Relaxed structures from a DFT study of AlBr2 adsorbed on Al-terminated γ-TiAl(110)

They can include metastable forms and reference structures, such as a clean host or a free molecule. Learned potentials proposed many of the starting structures, and made any amorphous part.

A slab (Al49Br2Ti36), relaxed in rev-vdW-DF2 with the first 48 atoms held:
87
Lattice="12.1905 0 0 -4.0635 11.2331 0 0 0 25" pbc="T T F"
Al 0 1.404 6
Al 4.064 1.404 6
Al 8.127 1.404 6
Al 0 4.212 6
Al 4.064 4.212 6
Al 8.127 4.212 6
Al 0 7.021 6
Al 4.064 7.021 6
Al 8.127 7.021 6
Al 0 9.829 6
Al 4.064 9.829 6
Al 8.127 9.829 6
Ti 2.032 0 7.404
Ti 6.095 0 7.404
Ti 10.159 0 7.404
Ti 2.032 2.808 7.404
Ti 6.095 2.808 7.404
Ti 10.159 2.808 7.404
Ti -2.032 5.617 7.404
Ti 2.032 5.617 7.404
Ti 6.095 5.617 7.404
Ti -2.032 8.425 7.404
Ti 2.032 8.425 7.404
Ti 6.095 8.425 7.404
Al 0 1.404 8.808
Al 4.064 1.404 8.808
Al 8.127 1.404 8.808
Al 0 4.212 8.808
Al 4.064 4.212 8.808
Al 8.127 4.212 8.808
Al 0 7.021 8.808
Al 4.064 7.021 8.808
Al 8.127 7.021 8.808
Al 0 9.829 8.808
Al 4.064 9.829 8.808
Al 8.127 9.829 8.808
Ti 2.032 0 10.212
Ti 6.095 0 10.212
Ti 10.159 0 10.212
Ti 2.032 2.808 10.212
Ti 6.095 2.808 10.212
Ti 10.159 2.808 10.212
Ti -2.032 5.617 10.212
Ti 2.032 5.617 10.212
Ti 6.095 5.617 10.212
Ti -2.032 8.425 10.212
Ti 2.032 8.425 10.212
Ti 6.095 8.425 10.212
Al -0.003 1.393 11.623
Al 4.067 1.404 11.641
Al 8.134 1.411 11.64
Al 0.003 4.223 11.623
Al 4.057 4.206 11.64
Al 8.123 4.212 11.641
Al 0.004 7.033 11.633
Al 4.061 7.017 11.635
Al 8.124 7.01 11.641
Al 0.003 9.84 11.641
Al 4.066 9.833 11.635
Al 8.123 9.817 11.633
Ti 1.98 2.807 13.03
Ti 10.21 2.809 13.03
Ti 2.025 5.622 13.045
Ti -2.032 8.425 13.048
Ti 6.09 8.398 13.043
Ti 2.037 8.451 13.043
Ti 6.102 11.228 13.045
Ti 6.127 0.028 13.071
Ti 6.095 2.808 13.084
Ti -2.002 5.621 13.051
Ti 6.064 5.588 13.072
Ti -2.062 11.229 13.051
Al 3.982 1.402 14.346
Al 8.209 4.215 14.346
Al -0.013 1.396 14.374
Al 8.247 1.397 14.447
Al 0.013 4.221 14.374
Al 3.943 4.219 14.447
Al 0.012 7.039 14.365
Al 4.043 7.023 14.36
Al 8.132 7.002 14.366
Al -0.004 9.848 14.365
Al 4.083 9.826 14.36
Al 8.115 9.81 14.365
Al 6.096 2.81 15.657
Br 7.6 1.648 17.147
Br 4.588 3.969 17.146

A slab (Al49Br2Ti36), relaxed in rev-vdW-DF2 with the first 48 atoms held:
87
Lattice="12.1905 0 0 -4.0635 11.2331 0 0 0 25" pbc="T T F"
Al 0 1.404 6
Al 4.064 1.404 6
Al 8.127 1.404 6
Al 0 4.212 6
Al 4.064 4.212 6
Al 8.127 4.212 6
Al 0 7.021 6
Al 4.064 7.021 6
Al 8.127 7.021 6
Al 0 9.829 6
Al 4.064 9.829 6
Al 8.127 9.829 6
Ti 2.032 0 7.404
Ti 6.095 0 7.404
Ti 10.159 0 7.404
Ti 2.032 2.808 7.404
Ti 6.095 2.808 7.404
Ti 10.159 2.808 7.404
Ti -2.032 5.617 7.404
Ti 2.032 5.617 7.404
Ti 6.095 5.617 7.404
Ti -2.032 8.425 7.404
Ti 2.032 8.425 7.404
Ti 6.095 8.425 7.404
Al 0 1.404 8.808
Al 4.064 1.404 8.808
Al 8.127 1.404 8.808
Al 0 4.212 8.808
Al 4.064 4.212 8.808
Al 8.127 4.212 8.808
Al 0 7.021 8.808
Al 4.064 7.021 8.808
Al 8.127 7.021 8.808
Al 0 9.829 8.808
Al 4.064 9.829 8.808
Al 8.127 9.829 8.808
Ti 2.032 0 10.212
Ti 6.095 0 10.212
Ti 10.159 0 10.212
Ti 2.032 2.808 10.212
Ti 6.095 2.808 10.212
Ti 10.159 2.808 10.212
Ti -2.032 5.617 10.212
Ti 2.032 5.617 10.212
Ti 6.095 5.617 10.212
Ti -2.032 8.425 10.212
Ti 2.032 8.425 10.212
Ti 6.095 8.425 10.212
Al 0 1.396 11.613
Al 4.063 1.403 11.648
Al 8.128 1.405 11.649
Al 0.004 4.229 11.619
Al 4.065 4.207 11.635
Al 8.121 4.205 11.637
Al 0.007 7.034 11.636
Al 4.061 7.021 11.639
Al 8.123 7.006 11.636
Al 0.007 9.842 11.647
Al 4.059 9.84 11.646
Al 8.124 9.812 11.624
Ti 1.979 2.81 13.015
Ti 10.219 2.813 13.019
Ti -2.015 5.615 13.049
Ti 2.028 5.628 13.047
Ti -2.042 8.415 13.04
Ti 6.097 8.401 13.039
Ti -2.073 11.22 13.035
Ti 6.13 11.223 13.033
Ti 6.103 0.051 13.139
Ti 6.089 2.791 13.127
Ti 6.082 5.593 13.053
Ti 2.04 8.46 13.062
Al 4 4.199 14.347
Al 8.183 4.197 14.341
Al 0 1.399 14.374
Al 3.87 1.384 14.446
Al 8.321 1.388 14.448
Al 0.008 4.222 14.366
Al 0.003 7.036 14.361
Al 4.057 7.014 14.371
Al 8.13 6.997 14.364
Al -0.029 9.834 14.362
Al 4.099 9.833 14.368
Al 8.121 9.806 14.364
Al 6.094 2.398 15.663
Br 4.243 1.849 17.145
Br 7.947 1.858 17.145

A slab (Al49Br2Ti36), relaxed in rev-vdW-DF2 with the first 48 atoms held:
87
Lattice="12.1905 0 0 -4.0635 11.2331 0 0 0 25" pbc="T T F"
Al 0 1.404 6
Al 4.064 1.404 6
Al 8.127 1.404 6
Al 0 4.212 6
Al 4.064 4.212 6
Al 8.127 4.212 6
Al 0 7.021 6
Al 4.064 7.021 6
Al 8.127 7.021 6
Al 0 9.829 6
Al 4.064 9.829 6
Al 8.127 9.829 6
Ti 2.032 0 7.404
Ti 6.095 0 7.404
Ti 10.159 0 7.404
Ti 2.032 2.808 7.404
Ti 6.095 2.808 7.404
Ti 10.159 2.808 7.404
Ti -2.032 5.617 7.404
Ti 2.032 5.617 7.404
Ti 6.095 5.617 7.404
Ti -2.032 8.425 7.404
Ti 2.032 8.425 7.404
Ti 6.095 8.425 7.404
Al 0 1.404 8.808
Al 4.064 1.404 8.808
Al 8.127 1.404 8.808
Al 0 4.212 8.808
Al 4.064 4.212 8.808
Al 8.127 4.212 8.808
Al 0 7.021 8.808
Al 4.064 7.021 8.808
Al 8.127 7.021 8.808
Al 0 9.829 8.808
Al 4.064 9.829 8.808
Al 8.127 9.829 8.808
Ti 2.032 0 10.212
Ti 6.095 0 10.212
Ti 10.159 0 10.212
Ti 2.032 2.808 10.212
Ti 6.095 2.808 10.212
Ti 10.159 2.808 10.212
Ti -2.032 5.617 10.212
Ti 2.032 5.617 10.212
Ti 6.095 5.617 10.212
Ti -2.032 8.425 10.212
Ti 2.032 8.425 10.212
Ti 6.095 8.425 10.212
Al -0.001 1.409 11.642
Al 4.061 1.396 11.632
Al 8.13 1.41 11.635
Al -0.003 4.213 11.641
Al 4.064 4.202 11.623
Al 8.123 4.218 11.64
Al 0.003 7.015 11.642
Al 4.064 7.03 11.623
Al 8.13 7.02 11.64
Al -0.003 9.822 11.636
Al 4.066 9.837 11.632
Al 8.129 9.826 11.641
Ti 6.095 -0.001 13.036
Ti 2.051 2.804 13.049
Ti 6.085 2.805 13.047
Ti 2.084 5.617 13.031
Ti 6.047 5.615 13.028
Ti 2.043 8.425 13.048
Ti 6.077 8.431 13.047
Ti 10.16 0.017 13.051
Ti 10.143 2.834 13.072
Ti 10.155 5.616 13.084
Ti -2.018 8.399 13.072
Ti -2.032 11.217 13.051
Al 0.081 4.211 14.349
Al 8.045 7.024 14.349
Al 0.009 1.413 14.372
Al 4.067 1.394 14.363
Al 8.112 1.403 14.357
Al 4.071 4.204 14.373
Al 8.012 4.203 14.443
Al 0.113 7.027 14.444
Al 4.059 7.029 14.373
Al 0.014 9.828 14.358
Al 4.061 9.839 14.362
Al 8.117 9.822 14.372
Al 10.158 5.615 15.655
Br 8.661 4.446 17.147
Br -0.537 6.792 17.144

A slab (Al49Br2Ti36), relaxed in rev-vdW-DF2 with the first 48 atoms held:
87
Lattice="12.1905 0 0 -4.0635 11.2331 0 0 0 25" pbc="T T F"
Al 0 1.404 6
Al 4.064 1.404 6
Al 8.127 1.404 6
Al 0 4.212 6
Al 4.064 4.212 6
Al 8.127 4.212 6
Al 0 7.021 6
Al 4.064 7.021 6
Al 8.127 7.021 6
Al 0 9.829 6
Al 4.064 9.829 6
Al 8.127 9.829 6
Ti 2.032 0 7.404
Ti 6.095 0 7.404
Ti 10.159 0 7.404
Ti 2.032 2.808 7.404
Ti 6.095 2.808 7.404
Ti 10.159 2.808 7.404
Ti -2.032 5.617 7.404
Ti 2.032 5.617 7.404
Ti 6.095 5.617 7.404
Ti -2.032 8.425 7.404
Ti 2.032 8.425 7.404
Ti 6.095 8.425 7.404
Al 0 1.404 8.808
Al 4.064 1.404 8.808
Al 8.127 1.404 8.808
Al 0 4.212 8.808
Al 4.064 4.212 8.808
Al 8.127 4.212 8.808
Al 0 7.021 8.808
Al 4.064 7.021 8.808
Al 8.127 7.021 8.808
Al 0 9.829 8.808
Al 4.064 9.829 8.808
Al 8.127 9.829 8.808
Ti 2.032 0 10.212
Ti 6.095 0 10.212
Ti 10.159 0 10.212
Ti 2.032 2.808 10.212
Ti 6.095 2.808 10.212
Ti 10.159 2.808 10.212
Ti -2.032 5.617 10.212
Ti 2.032 5.617 10.212
Ti 6.095 5.617 10.212
Ti -2.032 8.425 10.212
Ti 2.032 8.425 10.212
Ti 6.095 8.425 10.212
Al -0.003 1.397 11.635
Al 4.066 1.412 11.633
Al 8.129 1.401 11.642
Al -0.002 4.204 11.632
Al 4.066 4.219 11.636
Al 8.125 4.217 11.642
Al 0.001 7.011 11.622
Al 4.06 7.026 11.64
Al 8.124 7.021 11.641
Al 0 9.839 11.623
Al 4.067 9.829 11.64
Al 8.13 9.823 11.642
Ti 2.042 0.001 13.048
Ti 6.078 0.007 13.048
Ti 2.031 2.808 13.035
Ti -2.011 5.612 13.048
Ti 2.021 5.614 13.046
Ti -1.979 8.426 13.03
Ti 1.982 8.425 13.028
Ti 6.096 2.826 13.052
Ti 10.16 2.792 13.05
Ti 6.078 5.642 13.073
Ti 6.093 8.424 13.084
Ti 6.11 11.208 13.072
Al 8.209 7.018 14.348
Al 3.982 9.832 14.348
Al 0.014 1.403 14.358
Al 4.06 1.415 14.363
Al 8.118 1.397 14.372
Al 0.004 4.202 14.363
Al 4.047 4.212 14.358
Al 8.137 4.222 14.372
Al 0.008 7.013 14.373
Al 3.947 7.012 14.444
Al -0.005 9.838 14.373
Al 8.241 9.835 14.445
Al 6.094 8.422 15.658
Br 4.592 7.256 17.148
Br 7.596 9.596 17.144
